Relaxed structures from a DFT study of Si (Fd-3m); in uniaxial strain normal to (111)

They can include metastable forms, forms that only their symmetry keeps from distorting, and reference structures, such as a clean host or a free molecule. Many lattices were held, and may come from another functional.

The crystal (Si), relaxed in r2SCAN with its uniaxial tensile strain held at 1.2% and no other strain:
{"group": "R-3m", "cell": {"a": 3.847, "c": 9.535}, "sites": [["Si", "6c", 0, 0, 0.3755]]}

The crystal (Si), relaxed in r2SCAN with its uniaxial tensile strain held at 3% and no other strain:
{"group": "R-3m", "cell": {"a": 3.847, "c": 9.705}, "sites": [["Si", "6c", 0, 0, 0.3761]]}

The crystal (Si), relaxed in r2SCAN with its uniaxial tensile strain held at 6% and no other strain:
{"group": "R-3m", "cell": {"a": 3.847, "c": 9.988}, "sites": [["Si", "6c", 0, 0, 0.3767]]}

The crystal (Si), relaxed in r2SCAN with its uniaxial tensile strain held at 9% and no other strain:
{"group": "R-3m", "cell": {"a": 3.847, "c": 10.27}, "sites": [["Si", "6c", 0, 0, 0.377]]}

The crystal (Si), relaxed in r2SCAN with its uniaxial tensile strain held at 12% and no other strain:
{"group": "R-3m", "cell": {"a": 3.847, "c": 10.553}, "sites": [["Si", "6c", 0, 0, 0.3768]]}

The crystal (Si), relaxed in r2SCAN with its uniaxial tensile strain held at 15% and no other strain:
{"group": "R-3m", "cell": {"a": 3.847, "c": 10.836}, "sites": [["Si", "6c", 0, 0, 0.3762]]}

The crystal (Si), relaxed in r2SCAN with its uniaxial tensile strain held at 21% and no other strain:
{"group": "R-3m", "cell": {"a": 3.847, "c": 11.401}, "sites": [["Si", "6c", 0, 0, 0.1264]]}

The crystal (Si), relaxed in r2SCAN with its uniaxial tensile strain held at 18% and no other strain:
{"group": "R-3m", "cell": {"a": 3.847, "c": 11.118}, "sites": [["Si", "6c", 0, 0, 0.3751]]}

The crystal (Si), relaxed in PBEsol with its uniaxial tensile strain held at 1.2% and no other strain:
{"group": "R-3m", "cell": {"a": 3.844, "c": 9.528}, "sites": [["Si", "6c", 0, 0, 0.3755]]}

The crystal (Si), relaxed in PBEsol with its uniaxial tensile strain held at 3% and no other strain:
{"group": "R-3m", "cell": {"a": 3.844, "c": 9.698}, "sites": [["Si", "6c", 0, 0, 0.3762]]}

The crystal (Si), relaxed in PBEsol with its uniaxial tensile strain held at 6% and no other strain:
{"group": "R-3m", "cell": {"a": 3.844, "c": 9.98}, "sites": [["Si", "6c", 0, 0, 0.3769]]}

The crystal (Si), relaxed in PBEsol with its uniaxial tensile strain held at 9% and no other strain:
{"group": "R-3m", "cell": {"a": 3.844, "c": 10.263}, "sites": [["Si", "6c", 0, 0, 0.3773]]}

The crystal (Si), relaxed in PBEsol with its uniaxial tensile strain held at 12% and no other strain:
{"group": "R-3m", "cell": {"a": 3.844, "c": 10.545}, "sites": [["Si", "6c", 0, 0, 0.3772]]}

The crystal (Si), relaxed in PBEsol with its uniaxial tensile strain held at 15% and no other strain:
{"group": "R-3m", "cell": {"a": 3.844, "c": 10.827}, "sites": [["Si", "6c", 0, 0, 0.3768]]}

The crystal (Si), relaxed in PBEsol with its uniaxial tensile strain held at 21% and no other strain:
{"group": "R-3m", "cell": {"a": 3.844, "c": 11.392}, "sites": [["Si", "6c", 0, 0, 0.1255]]}

The crystal (Si), relaxed in PBEsol with its uniaxial tensile strain held at 24% and no other strain:
{"group": "R-3m", "cell": {"a": 3.844, "c": 11.675}, "sites": [["Si", "6c", 0, 0, 0.1273]]}

The crystal (Si), relaxed in PBEsol with its uniaxial tensile strain held at 18% and no other strain:
{"group": "R-3m", "cell": {"a": 3.844, "c": 11.11}, "sites": [["Si", "6c", 0, 0, 0.3758]]}

The crystal (Si), relaxed in RPBE with its uniaxial tensile strain held at 1.2% and no other strain:
{"group": "R-3m", "cell": {"a": 3.887, "c": 9.636}, "sites": [["Si", "6c", 0, 0, 0.1245]]}

The crystal (Si), relaxed in RPBE with its uniaxial tensile strain held at 3% and no other strain:
{"group": "R-3m", "cell": {"a": 3.887, "c": 9.808}, "sites": [["Si", "6c", 0, 0, 0.124]]}

The crystal (Si), relaxed in RPBE with its uniaxial tensile strain held at 6% and no other strain:
{"group": "R-3m", "cell": {"a": 3.887, "c": 10.094}, "sites": [["Si", "6c", 0, 0, 0.1233]]}

The crystal (Si), relaxed in RPBE with its uniaxial tensile strain held at 9% and no other strain:
{"group": "R-3m", "cell": {"a": 3.887, "c": 10.379}, "sites": [["Si", "6c", 0, 0, 0.1231]]}

The crystal (Si), relaxed in RPBE with its uniaxial tensile strain held at 12% and no other strain:
{"group": "R-3m", "cell": {"a": 3.887, "c": 10.665}, "sites": [["Si", "6c", 0, 0, 0.1233]]}

The crystal (Si), relaxed in RPBE with its uniaxial tensile strain held at 15% and no other strain:
{"group": "R-3m", "cell": {"a": 3.887, "c": 10.951}, "sites": [["Si", "6c", 0, 0, 0.1239]]}

The crystal (Si), relaxed in RPBE with its uniaxial tensile strain held at 21% and no other strain:
{"group": "R-3m", "cell": {"a": 3.887, "c": 11.522}, "sites": [["Si", "6c", 0, 0, 0.1266]]}

The crystal (Si), relaxed in RPBE with its uniaxial tensile strain held at 18% and no other strain:
{"group": "R-3m", "cell": {"a": 3.887, "c": 11.236}, "sites": [["Si", "6c", 0, 0, 0.1251]]}
